Relaxed surfaces of TaCu2LiS4 (P-42m)

Miller indices refer to the conventional cell with roughly a = 5.5 Å, c = 5.8 Å. A slab's termination, or an adsorbate's site, needn't be the most stable one. Unless it was free, the lattice is the bulk crystal's, which may come from another functional.

A (100) slab (12 Cu, 6 Li, 24 S and 6 Ta atoms), relaxed in r2SCAN+rVV10:
48
Lattice="8.0737 0 0 0.7086 8.0425 0 0 0 31.258" pbc="T T F"
Cu 0 0 7.74
S 8.178 1.878 8.902
S 4.336 2.076 8.859
S 4.446 5.967 8.859
S 0.604 6.165 8.902
Ta 4.391 4.021 10.039
Li 2.326 1.918 10.22
Cu 6.198 1.976 10.217
Cu 2.584 6.067 10.217
Li 6.457 6.125 10.22
Ta 0 0 10.286
S 6.249 3.966 11.419
S 2.534 4.076 11.419
S 6.205 0.11 11.6
S 2.578 7.933 11.6
Cu 4.391 4.021 12.808
Cu 0 0 12.988
S 4.361 2.142 14.237
S 4.421 5.9 14.237
S 8.2 1.865 14.368
S 0.582 6.177 14.368
Li 2.283 1.915 15.629
Cu 6.251 2.027 15.629
Ta 4.391 4.021 15.551
Cu 2.532 6.015 15.629
Li 6.499 6.128 15.629
Ta 0 0 15.707
S 6.26 3.984 16.89
S 2.522 4.059 16.89
S 6.199 0.135 17.021
S 2.583 7.908 17.021
Cu 4.391 4.021 18.27
Cu 0 0 18.45
S 4.337 2.15 19.658
S 4.446 5.893 19.658
S 8.182 1.855 19.839
S 0.6 6.187 19.839
Li 2.277 1.873 21.038
Cu 6.195 1.98 21.041
Ta 4.391 4.021 20.972
Cu 2.588 6.063 21.041
Li 6.506 6.17 21.038
Ta 0 0 21.219
S 6.131 0.116 22.399
S 6.271 3.96 22.356
S 2.512 4.082 22.356
S 2.652 7.926 22.399
Cu 4.391 4.021 23.518

A (100) slab (16 Cu, 8 Li, 32 S and 8 Ta atoms), relaxed in r2SCAN+rVV10 with the first 22 atoms held:
64
Lattice="8.0737 0 0 0.7086 8.0425 0 0 0 36.7107" pbc="T T F"
Ta 0 0 15.629
Li 2.196 2.011 15.629
Cu 6.232 2.011 15.629
Ta 4.391 4.021 15.629
Cu 2.55 6.032 15.629
Li 6.587 6.032 15.629
S 6.202 0.087 16.957
S 6.263 3.934 16.957
S 2.519 4.108 16.957
S 2.581 7.955 16.957
Cu 0 0 18.355
Cu 4.391 4.021 18.355
S 8.151 1.872 19.753
S 4.314 2.149 19.753
S 4.469 5.894 19.753
S 0.631 6.17 19.753
Ta 0 0 21.082
Li 2.196 2.011 21.082
Cu 6.232 2.011 21.082
Ta 4.391 4.021 21.082
Cu 2.55 6.032 21.082
Li 6.587 6.032 21.082
Cu 0 0 7.704
S 8.145 1.881 8.868
S 4.304 2.086 8.884
S 4.479 5.956 8.884
S 0.637 6.161 8.868
Ta 4.391 4.021 10.078
Ta 0 0 10.247
Li 2.274 1.975 10.218
Cu 6.181 1.961 10.214
Cu 2.601 6.081 10.214
Li 6.509 6.067 10.218
S 6.248 3.933 11.455
S 2.534 4.11 11.455
S 6.203 0.078 11.563
S 2.58 7.965 11.563
Cu 0 0 12.936
Cu 4.391 4.021 12.86
S 8.153 1.88 14.311
S 4.314 2.156 14.292
S 4.469 5.886 14.292
S 0.63 6.162 14.311
S 6.209 0.086 22.418
S 6.271 3.935 22.4
S 2.511 4.108 22.4
S 2.573 7.956 22.418
Cu 4.391 4.021 23.775
Cu 0 0 23.851
S 4.304 2.151 25.148
S 4.478 5.892 25.148
S 8.149 1.858 25.256
S 0.634 6.185 25.256
Li 2.224 1.93 26.493
Cu 6.179 1.964 26.497
Ta 4.391 4.021 26.464
Cu 2.604 6.079 26.497
Li 6.558 6.113 26.493
Ta 0 0 26.632
S 6.139 0.083 27.827
S 6.272 3.927 27.843
S 2.511 4.115 27.843
S 2.644 7.96 27.827
Cu 4.391 4.021 29.007
